Relaxed structures from a DFT study of the aqueous cleavage of the Si-Si bond of Si(SiH3)2(OH)-SiH3 (a cluster model of silicon) by water (helped by ethylenediamine); 3 further explicit waters

They can include metastable forms and fragments. Learned potentials proposed many of the starting structures.

The reactants' complex (2 C, 26 H, 2 N, 5 O and 4 Si atoms, singlet), relaxed in B3LYP-D4 in a continuum of water:
39
pbc="F F F"
O -0.378 -0.28 -0.857
Si -2.001 -0.286 -0.789
Si -2.981 -0.119 -2.928
Si -2.846 1.506 0.495
Si -2.817 -2.259 0.217
O 1.096 -1.853 -2.378
N 2.395 1.544 2.137
C 0.95 1.28 2.204
C 0.641 -0.189 2.454
N 1.003 -1.046 1.292
O 0.999 1.889 -1.458
O 3.063 0.118 -2.057
O 3.75 -0.344 0.618
H 0.595 2.289 -2.243
H -2.567 -1.247 -3.81
H -2.58 1.144 -3.611
H -4.469 -0.134 -2.846
H -4.336 1.526 0.47
H -2.37 2.822 -0.016
H -2.424 1.409 1.921
H -2.454 -3.473 -0.567
H -2.242 -2.431 1.582
H -4.3 -2.236 0.352
H 1.247 -2.668 -1.877
H 0.479 -1.304 -1.806
H 2.806 1.473 3.071
H 2.558 2.505 1.83
H 0.496 1.594 1.252
H 0.452 1.858 3.002
H 1.181 -0.56 3.337
H -0.436 -0.316 2.63
H 0.451 -0.752 0.418
H 0.788 -2.03 1.484
H 3.57 -0.162 -0.334
H 0.419 1.098 -1.238
H 2.478 -0.657 -2.223
H 2.417 0.847 -1.905
H 2.016 -0.984 1.063
H 3.349 0.427 1.114

The products' complex (2 C, 26 H, 2 N, 5 O and 4 Si atoms, singlet), relaxed in B3LYP-D4 in a continuum of water:
39
pbc="F F F"
O -0.606 -0.47 0.6
Si -1.771 -0.409 -0.512
Si -3.496 1.135 -0.017
Si -2.713 -2.569 -0.794
Si -0.388 3.673 1.004
O -1.171 0.073 -1.99
N 1.793 0.438 -0.227
C 2.688 -0.575 -0.845
C 2.378 -0.837 -2.309
N 1.042 -1.411 -2.524
O -0.141 0.408 3.018
O 2.401 1.218 2.45
O 0.511 -2.82 1.169
H 1.686 1.262 -0.829
H -3.931 1.027 1.405
H -4.702 0.887 -0.86
H -3.091 2.551 -0.249
H -3.155 -3.174 0.497
H -1.734 -3.517 -1.403
H -3.908 -2.555 -1.689
H 0.88 4.056 1.676
H -0.093 2.737 -0.105
H -1.04 4.889 0.458
H 2.166 0.771 0.689
H -1.29 3.026 1.983
H 1.487 0.961 2.739
H 0.821 0.062 0.003
H 2.599 -1.495 -0.248
H 3.72 -0.21 -0.759
H 3.18 -1.495 -2.69
H 2.444 0.109 -2.872
H -0.332 -0.445 -2.237
H 0.95 -2.291 -2.008
H -0.142 -0.377 3.586
H -0.387 0.07 2.101
H 2.444 2.178 2.575
H 0.934 -1.655 -3.511
H -0.102 -3.273 1.766
H 0.067 -1.949 0.961

An intermediate (2 C, 26 H, 2 N, 5 O and 4 Si atoms, singlet), relaxed in B3LYP-D4 in a continuum of water:
39
pbc="F F F"
O -1.004 -0.315 0.743
Si -0.98 -1.122 -0.749
Si -1.152 -3.464 -0.968
Si -3.494 -1.022 -0.621
Si -1.089 0.031 -2.802
O -1.913 2.216 0.846
N 2.07 1.311 -0.321
C 2.803 1.458 0.966
C 1.874 1.5 2.167
N 1.123 0.251 2.339
O 1.892 -2.728 1.323
O 0.086 3.298 -0.646
O 0.866 -1.136 -0.643
H 2.065 -3.577 0.89
H 0.073 -4.198 -1.415
H -1.534 -4.078 0.34
H -2.237 -3.83 -1.926
H -4.282 -1.495 -1.811
H -4.053 0.353 -0.369
H -4.076 -1.827 0.511
H -1.956 -0.722 -3.755
H 0.203 0.284 -3.514
H -1.727 1.371 -2.635
H -2.786 2.251 0.427
H -1.65 1.257 0.807
H 1.344 2.058 -0.438
H 1.6 0.368 -0.412
H 3.509 0.618 1.044
H 3.382 2.391 0.918
H 2.501 1.739 3.045
H 1.155 2.327 2.051
H 0.583 0.296 3.205
H 1.765 -0.538 2.447
H 2.717 1.393 -1.113
H 1.523 -2.151 0.606
H 0.345 4.13 -0.223
H -0.679 2.964 -0.109
H -0.135 -0.149 1.234
H 1.269 -1.511 -1.441

An intermediate (2 C, 26 H, 2 N, 5 O and 4 Si atoms, singlet), relaxed in B3LYP-D4 in a continuum of water:
39
pbc="F F F"
O 1.421 1.864 0.283
Si 0.865 1.276 -1.187
Si 2.746 1.422 -2.601
Si -0.903 2.659 -1.938
Si -1.203 2.707 2.055
O 0.329 -0.243 -1.074
N 1.498 -1.963 0.615
C 0.403 -2.528 1.449
C -0.518 -1.451 1.999
N -1.374 -0.846 0.946
O -2.86 -2.671 -0.66
O -1.444 -1.419 -2.628
O 2.96 0.165 1.8
H 0.667 2.166 0.903
H 3.889 0.626 -2.064
H 2.443 0.891 -3.961
H 3.223 2.824 -2.772
H -0.656 4.111 -1.715
H -2.196 2.312 -1.283
H -1.109 2.48 -3.407
H -1.232 2.977 3.557
H -2.093 3.871 1.633
H -2.305 1.64 2.052
H 2.083 -2.708 0.222
H -1.906 -0.048 1.323
H 2.111 -1.321 1.167
H 1.114 -1.363 -0.182
H 0.858 -3.067 2.291
H -0.154 -3.251 0.837
H 0.058 -0.644 2.471
H -1.173 -1.898 2.759
H -0.783 -0.49 0.137
H -2.041 -1.535 0.534
H -2.402 -2.273 -1.445
H -3.803 -2.498 -0.8
H -0.729 -0.959 -2.091
H -0.972 -1.988 -3.253
H 2.759 0.341 2.732
H 2.43 0.831 1.294
